Relaxed point defects in InAl3Zn2Se8 (P-4)

Each is one defect in a periodic cell, named by the atoms that it adds and removes. Nearby atoms may have rearranged, and its site needn't be the most stable one. Unless it was free, the lattice is the bulk crystal's, which may come from another functional.

Zn in place of one Se atom (Al12In4Se31Zn9, charge +3, atomic moments summing to 0.5 μB), loosely relaxed in r2SCAN+rVV10:
56
Lattice="11.0937 0 0 0 11.0937 0 0 0 11.1402" pbc="T T T"
In 0.199 0.182 0.073
In 10.953 5.629 0.089
In 5.662 10.938 0.074
Se 7.129 1.441 1.427
Se 9.424 4.052 1.437
Se 1.516 7.03 1.446
Se 3.962 9.53 1.433
Se 9.669 9.705 1.428
Se 4.05 4.068 1.489
Se 7.074 7.064 1.45
Zn 5.669 2.692 2.877
Al 2.68 5.562 2.895
Al 8.239 5.57 2.914
Zn 5.547 8.256 2.934
Zn 11.045 8.305 2.874
Al 8.339 11.047 2.889
Zn 10.691 3.099 3.193
Al 3.083 10.727 3.221
Se 4.185 1.361 4.301
Se 1.341 4.225 4.336
Se 6.831 4.244 4.346
Se 4.154 6.78 4.316
Se 9.712 6.83 4.311
Se 6.882 9.785 4.322
Se 9.724 1.269 4.364
Se 1.303 9.766 4.383
Al 2.715 2.736 5.635
Al 8.25 2.74 5.601
Al 2.724 8.223 5.619
Al 8.29 8.29 5.593
Se 9.755 4.156 6.818
Se 6.818 6.849 6.827
Se 4.226 9.672 6.797
Se 9.779 9.706 6.835
Se 1.266 1.304 6.865
Se 6.804 1.298 6.852
Se 4.209 4.15 6.867
Se 1.235 6.853 6.883
Al 10.96 2.666 8.239
Zn 2.832 5.621 8.244
Zn 2.648 10.895 8.203
Al 5.575 2.779 8.255
Zn 8.317 5.538 8.264
Al 5.53 8.277 8.256
Al 11.039 8.309 8.318
Zn 8.333 11.065 8.28
Se 4.118 1.328 9.635
Se 1.319 4.108 9.623
Se 7.058 3.948 9.703
Se 4.014 7.125 9.748
Se 9.509 7.109 9.733
Se 7.06 9.473 9.662
Se 9.557 1.523 9.759
Se 1.47 9.488 9.752
Zn 2.822 2.835 10.954
In 5.62 5.595 11.047

Zn in place of one Se atom (Al12In4Se31Zn9, charge -1, atomic moments summing to 0.5 μB), loosely relaxed in r2SCAN+rVV10:
56
Lattice="11.0937 0 0 0 11.0937 0 0 0 11.1402" pbc="T T T"
Se 9.758 9.795 1.339
Se 7.061 1.468 1.444
Se 1.534 6.975 1.449
Se 7.007 6.995 1.406
Zn 1.768 1.944 1.541
Se 3.882 3.925 1.502
Se 9.504 4.08 1.474
Se 3.995 9.624 1.483
Al 8.419 0.001 2.804
Al 8.277 5.566 2.849
Zn 11.092 8.39 2.794
Al 2.824 0.105 2.901
Zn 5.552 2.714 2.925
Zn 0.083 2.891 2.918
Al 2.713 5.514 2.935
Zn 5.547 8.329 2.855
Se 9.723 6.884 4.23
Se 6.938 9.819 4.242
Se 9.739 1.357 4.282
Se 6.871 4.267 4.313
Se 4.199 6.839 4.278
Se 1.368 9.82 4.288
Se 4.254 1.301 4.441
Se 1.329 4.375 4.504
Al 8.299 2.767 5.55
Al 2.765 8.308 5.53
Al 8.301 8.316 5.519
Al 2.774 2.801 5.596
Se 6.866 1.331 6.842
Se 1.315 1.369 6.84
Se 9.768 4.18 6.82
Se 1.298 6.877 6.792
Se 6.855 6.888 6.819
Se 4.278 9.679 6.795
Se 9.779 9.699 6.784
Se 4.264 4.173 6.886
Al 11.074 8.285 8.226
Zn 2.759 11.005 8.224
Al 5.549 2.714 8.286
Al 11.025 2.727 8.272
Zn 8.317 5.528 8.273
Zn 2.765 5.554 8.269
Al 5.536 8.274 8.273
Zn 8.378 11.08 8.271
Se 1.502 9.435 9.581
Se 4.028 1.487 9.69
Se 9.62 1.487 9.703
Se 1.452 3.99 9.673
Se 7.043 3.95 9.7
Se 4.036 7.071 9.74
Se 9.571 7.093 9.691
Se 7.039 9.52 9.66
In 0.524 0.28 11.114
In 5.481 5.431 11.131
In 11.044 5.524 11.136
In 5.55 11.041 11.13

Zn in place of one Se atom (Al12In4Se31Zn9, charge -3, atomic moments summing to 0.5 μB), loosely relaxed in r2SCAN+rVV10:
56
Lattice="11.0937 0 0 0 11.0937 0 0 0 11.1402" pbc="T T T"
In 4.47 0.678 0.639
Se 9.736 9.791 1.33
Se 6.945 1.438 1.422
Se 1.493 6.986 1.417
Se 7.145 6.977 1.406
Zn 2.055 1.661 1.507
Se 3.996 4.036 1.503
Se 9.572 4.009 1.473
Se 3.991 9.369 1.624
Al 8.357 0.016 2.747
Zn 0.295 2.686 2.718
Al 8.353 5.508 2.842
Zn 11.087 8.412 2.798
Al 2.725 5.546 2.893
Zn 5.648 8.238 2.881
Zn 5.597 2.717 2.994
Al 2.851 11.012 3.016
Se 9.77 1.335 4.179
Se 9.739 6.882 4.239
Se 6.964 9.797 4.247
Se 6.936 4.285 4.346
Se 4.218 6.765 4.299
Se 1.327 4.325 4.381
Se 1.333 9.711 4.424
Se 4.269 1.283 4.51
Al 8.396 2.751 5.5
Al 8.323 8.319 5.542
Al 2.77 2.814 5.556
Al 2.764 8.19 5.566
Se 6.977 1.348 6.789
Se 1.251 1.397 6.756
Se 4.274 4.237 6.778
Se 9.802 4.201 6.802
Se 1.278 6.79 6.828
Se 4.261 9.609 6.75
Se 6.852 6.945 6.855
Se 9.744 9.703 6.852
Al 5.591 2.746 8.132
Zn 2.723 10.98 8.087
Zn 8.321 5.544 8.247
Al 11.083 8.269 8.229
Al 11.024 2.728 8.26
Zn 2.784 5.49 8.279
Al 5.584 8.382 8.359
Zn 8.241 10.961 8.412
Se 3.992 1.551 9.341
Se 1.492 9.474 9.545
Se 7.036 3.963 9.634
Se 9.598 1.485 9.66
Se 1.44 3.974 9.686
Se 4.046 7.051 9.703
Se 9.54 7.12 9.692
Se 6.718 9.773 9.814
In 0.482 0.349 11.117
In 5.551 5.499 11.115
In 11.011 5.517 11.112

Zn in place of one Al atom (Al11In4Se32Zn9, charge -1), relaxed in r2SCAN+rVV10:
56
Lattice="11.0937 0 0 0 11.0937 0 0 0 11.1402" pbc="T T T"
Se 1.525 1.461 1.442
Se 7.079 1.477 1.448
Se 9.563 4.088 1.445
Se 7.079 7.021 1.443
Se 4.007 9.621 1.449
Se 4.005 4.074 1.452
Se 1.538 7.023 1.458
Se 9.549 9.616 1.461
Al 2.763 0 2.878
Al 8.318 0.006 2.881
Zn 0.002 2.776 2.86
Zn 5.547 2.777 2.865
Al 2.762 5.54 2.884
Al 8.318 5.546 2.876
Zn 0.001 8.32 2.858
Zn 5.548 8.322 2.862
Se 4.192 1.305 4.285
Se 9.719 1.325 4.3
Se 1.353 4.238 4.32
Se 6.882 4.258 4.303
Se 4.184 6.857 4.298
Se 9.729 6.864 4.296
Se 1.341 9.792 4.312
Se 6.887 9.802 4.314
Al 2.76 2.737 5.589
Al 8.32 2.809 5.588
Al 2.768 8.322 5.566
Al 8.312 8.323 5.566
Se 1.316 1.328 6.809
Se 6.857 1.359 6.84
Se 4.248 4.17 6.828
Se 9.786 4.207 6.793
Se 1.312 6.908 6.839
Se 6.849 6.909 6.833
Se 4.258 9.714 6.825
Se 9.788 9.721 6.836
Zn 2.766 0.013 8.218
Zn 8.36 5.53 8.221
Zn 8.355 0.025 8.297
Al 5.541 2.762 8.273
Zn 11.089 2.769 8.281
Zn 2.769 5.523 8.286
Al 5.541 8.306 8.271
Al 11.088 8.31 8.278
Se 4.048 1.538 9.707
Se 1.558 3.996 9.714
Se 7.043 4.008 9.67
Se 4.043 7.11 9.71
Se 9.599 7.088 9.712
Se 7.046 9.528 9.673
Se 1.493 9.555 9.675
Se 9.537 1.558 9.753
In 11.054 0.011 11.091
In 0.053 5.515 11.09
In 5.544 5.537 11.115
In 5.562 11.078 11.114

Zn in place of one In atom (Al12In3Se32Zn9, charge -1), relaxed in r2SCAN+rVV10:
56
Lattice="11.0937 0 0 0 11.0937 0 0 0 11.1402" pbc="T T T"
Se 1.478 1.399 1.36
Se 7.083 1.479 1.449
Se 4.001 4.075 1.443
Se 9.555 4.074 1.448
Se 1.539 7.023 1.446
Se 7.091 7.026 1.438
Se 9.616 9.69 1.367
Se 4.011 9.616 1.453
Al 2.727 0.026 2.83
Zn 0.038 2.716 2.8
Zn 11.063 8.377 2.804
Al 8.362 11.066 2.83
Zn 5.547 2.777 2.859
Al 2.759 5.543 2.879
Al 8.328 5.552 2.874
Zn 5.55 8.319 2.861
Se 4.172 1.307 4.277
Se 9.738 1.311 4.281
Se 1.335 4.234 4.298
Se 6.899 4.256 4.313
Se 4.18 6.855 4.303
Se 9.745 6.873 4.281
Se 1.342 9.8 4.298
Se 6.908 9.801 4.293
Al 2.764 2.769 5.557
Al 8.325 2.766 5.556
Al 2.76 8.333 5.559
Al 8.325 8.328 5.556
Se 1.313 1.361 6.843
Se 6.875 1.352 6.848
Se 4.247 4.176 6.826
Se 9.796 4.155 6.848
Se 6.858 6.91 6.83
Se 4.229 9.733 6.844
Se 9.796 9.721 6.836
Se 1.307 6.931 6.858
Zn 8.389 0.03 8.31
Al 11.07 2.719 8.315
Al 5.546 2.758 8.269
Zn 8.337 5.547 8.267
Zn 2.781 5.551 8.269
Al 5.538 8.316 8.268
Al 0.016 8.358 8.322
Zn 2.726 11.054 8.316
Se 4.052 1.548 9.705
Se 1.501 3.998 9.677
Se 7.048 3.99 9.681
Se 4.044 7.11 9.718
Se 9.592 7.095 9.714
Se 7.041 9.545 9.668
Se 9.67 1.486 9.777
Se 1.413 9.614 9.76
In 0.01 5.537 11.123
In 5.555 5.539 11.12
Zn -0.001 11.088 11.129
In 5.555 11.084 11.126

Al in place of one Se atom (Al13In4Se31Zn8, charge +1), loosely relaxed in r2SCAN+rVV10:
56
Lattice="11.0937 0 0 0 11.0937 0 0 0 11.1402" pbc="T T T"
In 11.054 5.534 0.023
In 5.706 10.899 0.041
In 11.052 0.606 0.434
Al 2.752 2.004 0.731
Se 9.42 4.088 1.383
Se 1.523 7.009 1.439
Se 4.12 9.441 1.431
Se 9.561 9.707 1.4
Se 7.085 1.435 1.483
Se 4.039 4.056 1.507
Se 7.048 7.011 1.489
Zn 10.927 2.503 2.511
Al 3.055 0.092 2.655
Zn 11.081 8.415 2.81
Al 2.623 5.522 2.919
Al 8.336 5.565 2.905
Al 8.277 11.005 2.934
Zn 5.639 2.716 2.98
Zn 5.538 8.199 2.993
Se 1.273 3.932 4.063
Se 1.429 9.957 4.098
Se 9.712 1.269 4.287
Se 9.789 6.885 4.277
Se 4.281 1.253 4.369
Se 6.91 4.284 4.355
Se 4.047 6.785 4.377
Se 6.858 9.733 4.391
Al 2.724 2.666 5.526
Al 2.683 8.417 5.531
Al 8.353 2.788 5.57
Al 8.351 8.29 5.6
Se 6.833 1.392 6.834
Se 4.139 4.147 6.815
Se 9.866 4.199 6.814
Se 6.853 6.866 6.832
Se 9.828 9.738 6.826
Se 1.294 1.309 6.884
Se 4.19 9.745 6.863
Se 1.266 7.042 6.952
Zn 8.345 0.004 8.219
Al 5.524 2.822 8.241
Zn 8.385 5.547 8.243
Al 5.51 8.287 8.235
Al 11.043 2.709 8.293
Zn 2.762 5.559 8.27
Zn 2.647 10.962 8.346
Al 11.075 8.464 8.444
Se 7.094 9.473 9.588
Se 9.491 1.589 9.673
Se 7.023 4.001 9.659
Se 3.988 7.124 9.718
Se 9.583 7.09 9.748
Se 4.105 1.423 9.777
Se 1.506 3.898 9.792
Se 1.308 9.794 9.962
In 5.574 5.593 11.049

Al in place of one Se atom (Al13In4Se31Zn8, charge +3), loosely relaxed in r2SCAN+rVV10:
56
Lattice="11.0937 0 0 0 11.0937 0 0 0 11.1402" pbc="T T T"
Al 2.406 2.411 0.022
In 0.411 0.399 0.095
In 10.977 5.606 0.07
In 5.65 10.941 0.072
Se 7.121 1.455 1.408
Se 3.912 3.938 1.399
Se 9.441 4.039 1.429
Se 1.541 7.013 1.419
Se 7.027 7.015 1.416
Se 3.947 9.548 1.445
Se 9.842 9.866 1.391
Zn 5.632 2.691 2.844
Zn 11.087 8.334 2.826
Al 2.673 5.526 2.871
Al 8.237 5.568 2.883
Zn 5.552 8.252 2.906
Al 8.385 11.078 2.851
Zn 10.652 3.148 3.256
Al 3.128 10.705 3.285
Se 9.717 6.86 4.247
Se 4.205 1.369 4.329
Se 6.814 4.246 4.309
Se 4.153 6.764 4.281
Se 6.919 9.786 4.261
Se 9.703 1.29 4.393
Se 1.34 4.243 4.362
Se 1.32 9.75 4.403
Al 8.212 2.749 5.61
Al 2.725 2.75 5.643
Al 2.724 8.185 5.626
Al 8.306 8.299 5.568
Se 9.74 4.172 6.804
Se 6.836 6.857 6.817
Se 4.236 9.653 6.782
Se 9.781 9.707 6.837
Se 1.28 1.316 6.857
Se 6.791 1.298 6.885
Se 4.22 4.174 6.867
Se 1.222 6.851 6.919
Al 10.954 2.682 8.219
Zn 2.673 10.895 8.192
Al 5.566 2.803 8.269
Zn 2.843 5.624 8.261
Zn 8.324 5.55 8.273
Al 5.548 8.277 8.254
Al 11.048 8.342 8.348
Zn 8.358 11.074 8.297
Se 1.384 4.049 9.643
Se 4.076 1.386 9.678
Se 7.063 3.948 9.709
Se 4.01 7.142 9.749
Se 7.063 9.485 9.667
Se 9.603 1.523 9.759
Se 9.523 7.108 9.751
Se 1.468 9.546 9.763
In 5.546 5.533 11.031

Al in place of one Se atom (Al13In4Se31Zn8, charge +5), loosely relaxed in r2SCAN+rVV10:
56
Lattice="11.0937 0 0 0 11.0937 0 0 0 11.1402" pbc="T T T"
In 10.906 5.697 0.183
In 5.698 10.906 0.164
Se 7.172 1.466 1.421
Se 1.546 7.078 1.436
Se 4.106 4.098 1.476
Se 9.404 4.064 1.452
Se 7.106 7.095 1.47
Se 3.941 9.543 1.452
Se 9.556 9.568 1.602
Zn 5.749 2.65 2.937
Al 2.66 5.603 2.908
Al 8.235 5.584 2.945
Zn 5.545 8.255 2.93
Al 8.299 0 2.96
Zn 0.032 8.257 2.971
Zn 10.65 3.137 3.237
Al 3.172 10.671 3.333
Se 4.189 1.399 4.313
Se 1.342 4.241 4.326
Se 4.178 6.765 4.315
Se 9.739 1.275 4.393
Se 6.826 4.262 4.376
Se 9.715 6.819 4.355
Se 1.327 9.772 4.439
Se 6.846 9.792 4.352
Al 2.72 2.769 5.635
Al 8.262 2.755 5.609
Al 2.743 8.2 5.628
Al 8.288 8.305 5.598
Se 1.263 1.302 6.837
Se 6.776 1.295 6.798
Se 9.782 4.151 6.845
Se 1.243 6.784 6.827
Se 6.813 6.86 6.827
Se 4.229 9.681 6.803
Se 9.792 9.709 6.848
Se 4.208 4.175 6.886
Zn 2.616 10.897 8.142
Al 10.974 2.63 8.219
Al 5.625 2.809 8.207
Zn 8.311 5.544 8.237
Zn 2.863 5.679 8.231
Al 11.06 8.224 8.24
Zn 8.272 11.086 8.211
Al 5.543 8.29 8.254
Se 4.136 1.354 9.653
Se 7.078 3.955 9.698
Se 1.317 4.126 9.672
Se 9.523 7.111 9.714
Se 1.504 9.425 9.709
Se 7.058 9.512 9.661
Se 9.486 1.57 9.762
Se 4.024 7.155 9.764
Al 3.081 3.104 10.769
In 10.668 10.675 10.786
In 5.716 5.683 11.017

Al in place of one Se atom (Al13In4Se31Zn8, charge -1), relaxed in r2SCAN+rVV10:
56
Lattice="11.0937 0 0 0 11.0937 0 0 0 11.1402" pbc="T T T"
In 11.037 5.536 0.005
In 5.57 11.013 0.002
Se 9.733 9.795 1.34
Se 9.437 4.113 1.426
Se 6.998 6.978 1.405
Se 7.051 1.469 1.459
Al 1.837 1.881 1.481
Se 3.858 3.893 1.532
Se 1.533 6.975 1.461
Se 4.061 9.543 1.473
Al 8.415 0.014 2.823
Zn 0.07 2.908 2.754
Zn 0.022 8.431 2.805
Al 2.961 0.1 2.856
Al 8.271 5.574 2.856
Zn 5.575 8.297 2.878
Zn 5.551 2.685 2.979
Al 2.693 5.513 2.961
Se 9.765 1.389 4.245
Se 9.731 6.898 4.216
Se 6.873 4.277 4.327
Se 4.2 6.817 4.299
Se 1.426 9.842 4.264
Se 6.949 9.808 4.259
Se 4.301 1.272 4.515
Se 1.314 4.328 4.484
Al 8.321 2.776 5.539
Al 2.768 8.315 5.528
Al 8.321 8.315 5.533
Al 2.772 2.776 5.591
Se 6.883 1.345 6.835
Se 9.775 4.206 6.812
Se 1.294 6.895 6.801
Se 6.856 6.891 6.822
Se 4.264 9.679 6.827
Se 9.806 9.71 6.776
Se 1.306 1.357 6.857
Se 4.248 4.166 6.889
Al 11.083 8.303 8.245
Zn 8.359 11.058 8.238
Al 5.544 2.712 8.28
Al 11.019 2.742 8.258
Zn 8.317 5.533 8.275
Zn 2.757 5.554 8.263
Al 5.535 8.269 8.282
Zn 2.749 11.01 8.258
Se 1.463 9.488 9.644
Se 4.044 1.479 9.716
Se 9.552 1.522 9.661
Se 1.441 3.994 9.678
Se 7.02 3.961 9.7
Se 4.021 7.07 9.744
Se 9.573 7.101 9.692
Se 7.055 9.507 9.655
In 0.366 0.34 11.095
In 5.455 5.423 11.139

Al in place of one Se atom (Al13In4Se31Zn8, charge -3), relaxed in r2SCAN+rVV10:
56
Lattice="11.0937 0 0 0 11.0937 0 0 0 11.1402" pbc="T T T"
In 5.046 5.894 0.551
Se 7.054 1.417 1.426
Se 3.573 3.401 1.436
Se 1.525 6.928 1.401
Se 7.353 7.198 1.401
Se 9.821 9.872 1.374
Se 9.493 4.074 1.488
Se 4.141 9.471 1.533
Al 1.787 1.72 1.709
Al 2.898 5.391 2.703
Al 8.424 0.013 2.834
Al 8.308 5.622 2.828
Zn 0.009 8.331 2.783
Zn 5.424 2.589 2.863
Zn 0.045 2.829 2.894
Zn 5.757 8.247 2.89
Al 2.908 11.018 2.95
Se 6.812 4.246 4.176
Se 4.244 6.759 4.224
Se 9.671 1.397 4.337
Se 9.784 6.849 4.286
Se 1.406 9.679 4.313
Se 6.995 9.84 4.321
Se 1.421 4.382 4.4
Se 4.299 1.211 4.525
Al 2.784 2.783 5.536
Al 8.206 2.822 5.54
Al 2.798 8.181 5.512
Al 8.378 8.319 5.536
Se 4.261 9.681 6.694
Se 1.292 1.379 6.799
Se 9.672 4.238 6.812
Se 1.271 6.846 6.796
Se 6.892 6.907 6.774
Se 9.819 9.723 6.814
Se 6.832 1.442 6.931
Se 4.247 4.147 6.874
Zn 8.359 0.021 8.242
Al 11.005 2.784 8.19
Zn 2.797 5.572 8.239
Al 0.012 8.287 8.246
Al 5.534 8.298 8.177
Zn 2.759 10.983 8.161
Al 5.54 2.836 8.418
Zn 8.179 5.48 8.377
Se 4.002 7.204 9.546
Se 9.55 1.604 9.639
Se 1.435 4.004 9.604
Se 7.05 9.523 9.591
Se 1.43 9.562 9.613
Se 4.031 1.407 9.665
Se 9.588 7.076 9.669
Se 6.743 4.233 9.876
In 0.401 0.454 11.07
In 11.025 5.485 11.123
In 5.54 10.971 11.124

Al in place of one Se atom (Al13In4Se31Zn8, charge +2, atomic moments summing to 0.5 μB), loosely relaxed in r2SCAN+rVV10:
56
Lattice="11.0937 0 0 0 11.0937 0 0 0 11.1402" pbc="T T T"
In 0.238 0.307 0.023
In 11.054 5.544 0.042
In 5.697 10.899 0.054
Al 2.468 2.058 0.441
Se 7.095 1.463 1.443
Se 9.453 4.047 1.435
Se 1.53 7.01 1.442
Se 7.024 7.034 1.439
Se 4.012 9.539 1.419
Se 9.72 9.8 1.391
Se 3.952 3.968 1.469
Al 2.919 0.1 2.748
Zn 0.001 8.391 2.843
Zn 5.615 2.698 2.935
Al 2.696 5.547 2.891
Al 8.255 5.582 2.881
Zn 5.53 8.303 2.923
Al 8.354 11.086 2.872
Zn 10.661 3.13 3.249
Se 9.739 6.867 4.245
Se 1.382 9.909 4.196
Se 1.376 4.193 4.345
Se 6.86 4.268 4.343
Se 4.154 6.801 4.305
Se 6.915 9.792 4.302
Se 4.24 1.281 4.356
Se 9.699 1.293 4.408
Al 2.73 8.348 5.498
Al 2.769 2.691 5.622
Al 8.241 2.772 5.65
Al 8.315 8.292 5.562
Se 9.791 4.18 6.842
Se 1.272 6.924 6.828
Se 6.839 6.857 6.815
Se 4.249 9.696 6.788
Se 9.802 9.703 6.806
Se 1.284 1.305 6.876
Se 6.778 1.33 6.898
Se 4.194 4.153 6.891
Al 5.516 8.264 8.241
Zn 2.683 10.895 8.219
Al 11.012 2.691 8.28
Al 5.521 2.793 8.321
Zn 8.323 5.547 8.269
Zn 2.776 5.599 8.26
Al 11.056 8.31 8.3
Zn 8.336 11.032 8.253
Se 7.083 9.435 9.633
Se 9.519 1.529 9.705
Se 7.032 3.974 9.72
Se 3.988 7.117 9.734
Se 9.575 7.063 9.74
Se 1.44 9.512 9.745
Se 4.056 1.352 9.759
Se 1.48 3.899 9.782
In 5.522 5.549 11.077

Al in place of one Se atom (Al13In4Se31Zn8, charge +4, atomic moments summing to 0.4 μB), loosely relaxed in r2SCAN+rVV10:
56
Lattice="11.0937 0 0 0 11.0937 0 0 0 11.1402" pbc="T T T"
In 10.949 5.636 0.106
In 5.669 10.919 0.109
Se 7.136 1.459 1.41
Se 3.979 3.998 1.423
Se 9.429 4.048 1.441
Se 1.542 7.03 1.424
Se 7.05 7.049 1.439
Se 3.939 9.545 1.452
Se 9.721 9.755 1.462
Zn 5.669 2.684 2.869
Al 2.668 5.548 2.888
Al 8.238 5.578 2.909
Zn 0.012 8.308 2.874
Zn 5.546 8.254 2.928
Al 8.336 11.09 2.903
Zn 10.653 3.133 3.248
Al 3.16 10.682 3.322
Se 4.216 1.377 4.332
Se 6.816 4.255 4.329
Se 4.161 6.758 4.298
Se 9.726 6.851 4.282
Se 6.891 9.789 4.306
Se 9.712 1.282 4.4
Se 1.337 4.236 4.352
Se 1.322 9.759 4.421
Al 2.72 2.744 5.633
Al 8.223 2.755 5.608
Al 2.728 8.186 5.625
Al 8.308 8.303 5.582
Se 9.746 4.18 6.806
Se 6.838 6.859 6.823
Se 4.245 9.653 6.777
Se 1.264 1.307 6.851
Se 6.787 1.301 6.869
Se 4.215 4.166 6.857
Se 1.232 6.832 6.904
Se 9.788 9.716 6.852
Zn 2.681 10.907 8.149
Al 10.967 2.694 8.199
Zn 2.88 5.647 8.233
Al 5.58 2.817 8.251
Zn 8.316 5.545 8.272
Al 5.555 8.281 8.256
Al 11.041 8.302 8.322
Zn 8.328 11.081 8.278
Se 1.367 4.087 9.639
Se 4.105 1.357 9.66
Se 9.533 1.606 9.748
Se 7.064 3.948 9.713
Se 9.514 7.113 9.745
Se 1.538 9.486 9.729
Se 7.069 9.493 9.668
Se 4.02 7.147 9.751
In 0.08 0.085 11.017
In 5.602 5.584 11.028
Al 2.61 2.613 11.059

Al in place of one Se atom (Al13In4Se31Zn8, charge -4, atomic moments summing to 0.6 μB), loosely relaxed in r2SCAN+rVV10:
56
Lattice="11.0937 0 0 0 11.0937 0 0 0 11.1402" pbc="T T T"
In 10.993 5.517 0.026
In 5.411 11.066 0.092
In 5.044 5.883 0.547
Se 3.587 3.355 1.422
Se 1.566 6.954 1.399
Se 7.345 7.166 1.422
Se 9.85 9.872 1.398
Se 7.183 1.488 1.478
Se 9.483 4.021 1.498
Se 4.071 9.306 1.615
Al 1.827 1.689 1.708
Al 2.93 5.383 2.671
Al 8.316 5.583 2.835
Zn 0.062 8.332 2.793
Al 8.468 0.051 2.855
Zn 5.47 2.56 2.855
Zn 0.07 2.785 2.89
Zn 5.75 8.192 2.94
Al 2.914 10.949 2.943
Se 6.815 4.245 4.208
Se 4.236 6.708 4.278
Se 9.78 6.862 4.274
Se 7.017 9.833 4.304
Se 9.711 1.387 4.401
Se 1.413 4.39 4.367
Se 1.394 9.686 4.367
Se 4.275 1.21 4.513
Al 2.776 2.804 5.519
Al 2.798 8.169 5.523
Al 8.38 8.327 5.544
Al 8.225 2.823 5.553
Se 4.265 9.669 6.691
Se 1.268 1.4 6.755
Se 4.247 4.203 6.809
Se 9.687 4.256 6.812
Se 1.257 6.847 6.799
Se 6.888 6.905 6.762
Se 9.807 9.749 6.819
Se 6.831 1.447 6.913
Zn 2.762 11.024 8.109
Al 11.012 2.795 8.184
Zn 2.783 5.555 8.224
Al 5.561 8.316 8.188
Al 11.088 8.3 8.236
Zn 8.314 0.008 8.271
Al 5.507 2.866 8.354
Zn 8.178 5.484 8.363
Se 3.963 1.501 9.52
Se 4.021 7.175 9.528
Se 9.567 1.591 9.631
Se 1.403 4.032 9.604
Se 9.571 7.095 9.643
Se 1.439 9.578 9.572
Se 6.999 9.558 9.62
Se 6.731 4.228 9.839
In 0.419 0.448 11.067

Al in place of one Zn atom (Al13In4Se32Zn7, charge +1), relaxed in r2SCAN+rVV10:
56
Lattice="11.0937 0 0 0 11.0937 0 0 0 11.1402" pbc="T T T"
Se 7.085 1.492 1.434
Se 4.001 4.057 1.434
Se 1.541 7.039 1.434
Se 7.092 7.015 1.435
Se 3.996 9.632 1.443
Se 9.545 9.605 1.436
Se 1.478 1.486 1.473
Se 9.605 4.068 1.481
Al 2.784 5.56 2.836
Al 8.297 11.08 2.838
Zn 5.548 2.778 2.86
Al 11.091 2.778 2.871
Al 8.298 5.569 2.907
Zn 0 8.322 2.858
Zn 5.55 8.322 2.859
Al 2.778 11.078 2.906
Se 4.194 1.307 4.298
Se 9.746 1.345 4.269
Se 1.323 4.223 4.285
Se 6.879 4.26 4.318
Se 4.177 6.846 4.291
Se 9.741 6.859 4.302
Se 1.331 9.797 4.318
Se 6.892 9.816 4.309
Al 2.776 2.739 5.586
Al 8.302 2.814 5.591
Al 2.766 8.318 5.565
Al 8.314 8.328 5.562
Se 1.291 1.342 6.832
Se 6.861 1.355 6.822
Se 4.234 4.181 6.819
Se 9.807 4.195 6.829
Se 1.303 6.897 6.833
Se 6.858 6.904 6.832
Se 4.245 9.729 6.825
Se 9.79 9.735 6.83
Zn 8.325 0.002 8.274
Al 5.54 2.764 8.262
Al 11.085 2.763 8.268
Zn 2.781 5.55 8.27
Zn 8.326 5.551 8.271
Al 5.538 8.309 8.265
Al 11.085 8.312 8.266
Zn 2.783 11.091 8.266
Se 4.044 1.554 9.707
Se 9.573 1.58 9.715
Se 1.514 3.967 9.678
Se 7.044 3.989 9.676
Se 4.039 7.106 9.713
Se 9.587 7.104 9.721
Se 1.502 9.536 9.686
Se 7.048 9.532 9.677
In 5.548 5.535 11.11
In 0.052 5.558 11.077
In 5.559 11.084 11.11
In 11.053 11.063 11.076

In in place of one Se atom (Al12In5Se31Zn8, charge +1), relaxed in r2SCAN+rVV10:
56
Lattice="11.0937 0 0 0 11.0937 0 0 0 11.1402" pbc="T T T"
In 0.552 10.982 0.341
In 1.736 2.64 1.158
Se 4.067 9.468 1.34
Se 7.114 1.446 1.412
Se 9.375 4.158 1.412
Se 9.637 9.628 1.41
Se 4.091 4.143 1.529
Se 1.502 7.01 1.464
Se 7.051 7.06 1.459
Al 2.588 10.854 2.563
Al 8.394 11.085 2.839
Zn 5.609 2.656 2.876
Al 2.757 5.62 2.945
Al 8.198 5.577 2.927
Zn 10.999 8.246 2.898
Zn 5.572 8.363 2.907
Zn 10.901 3.146 2.978
Se 3.871 1.3 3.969
Se 9.81 1.363 4.244
Se 4.212 6.887 4.329
Se 1.285 9.766 4.262
Se 6.93 9.857 4.305
Se 6.853 4.171 4.359
Se 1.321 4.393 4.44
Se 9.667 6.805 4.353
Al 2.68 2.726 5.536
Al 8.34 2.727 5.602
Al 8.296 8.342 5.585
Al 2.764 8.353 5.556
Se 4.234 4.076 6.795
Se 1.312 6.895 6.814
Se 6.837 6.888 6.817
Se 9.807 9.742 6.817
Se 4.272 9.772 6.773
Se 1.293 1.303 6.857
Se 6.921 1.294 6.916
Se 9.816 4.106 6.907
Zn 2.847 5.549 8.194
Zn 8.325 5.539 8.245
Al 0 8.316 8.246
Al 5.539 8.332 8.223
Al 5.54 2.712 8.28
Zn 2.78 11.03 8.269
Al 11.083 2.653 8.354
Zn 8.469 11.091 8.4
Se 1.565 9.427 9.637
Se 7.071 3.938 9.665
Se 1.458 4.045 9.711
Se 4.056 7.079 9.667
Se 9.548 7.14 9.67
Se 7.056 9.509 9.66
Se 4.021 1.516 9.751
Se 9.865 1.37 9.933
In 5.623 5.571 11.031
In 10.99 5.619 11.135
In 5.59 11.041 11.107
